Relaxed surfaces of GaF2Cl (P-1)

Miller indices refer to the conventional cell with roughly a = 5.1 Å, b = 5.1 Å, c = 10.9 Å, alpha = 103.2°, beta = 90.0°, gamma = 88.7°. A slab's termination, or an adsorbate's site, needn't be the most stable one. Unless it was free, the lattice is the bulk crystal's, which may come from another functional.

A (001) slab (4 Cl, 8 F and 4 Ga atoms), relaxed in r2SCAN+rVV10:
16
Lattice="5.1689 0 0 0.0929 5.1708 0 0 0 21.9432" pbc="T T F"
Cl 2.504 2.467 6.802
Cl 5.065 4.984 7.183
Ga 1.217 1.202 7.874
F 2.271 0.303 9.143
F 0.337 2.272 9.143
F 3.608 3.552 10.526
F 4.096 0.948 10.972
Ga 5.14 2.517 10.972
F 1.014 4.087 10.971
Ga 2.602 5.103 10.972
F 1.502 1.482 11.417
F 4.773 2.762 12.8
F 2.84 4.732 12.8
Ga 3.893 3.832 14.069
Cl 0.046 0.051 14.761
Cl 2.606 2.568 15.141

A (001) slab (8 Cl, 16 F and 8 Ga atoms), relaxed in r2SCAN+rVV10 with the first 22 atoms held:
32
Lattice="5.1689 0 0 0.0929 5.1708 0 0 0 32.6434" pbc="T T F"
F 3.62 3.564 10.525
F 4.084 0.96 10.974
Ga 5.14 2.517 10.972
F 1.026 4.075 10.969
Ga 2.602 5.103 10.972
F 1.49 1.471 11.418
F 4.778 2.771 12.804
F 2.844 4.734 12.804
Ga 3.824 3.765 14.088
Cl 5.193 5.113 14.932
Cl 2.469 2.428 14.973
Cl 5.056 2.439 17.712
Cl 2.612 5.124 17.67
Ga 1.257 3.787 18.556
F 2.236 2.819 19.839
F 0.303 4.781 19.839
F 3.498 0.911 21.226
F 0.904 1.421 21.669
Ga 2.479 2.449 21.672
F 4.054 3.478 21.675
Ga 5.11 5.035 21.672
F 1.461 3.988 22.118
Cl 2.504 2.467 6.802
Cl 5.065 4.984 7.183
Ga 1.217 1.202 7.874
F 2.271 0.303 9.143
F 0.337 2.272 9.143
F 4.651 0.109 23.5
F 2.717 2.078 23.5
Ga 3.771 1.179 24.769
Cl 5.185 2.568 25.461
Cl 2.577 5.086 25.842
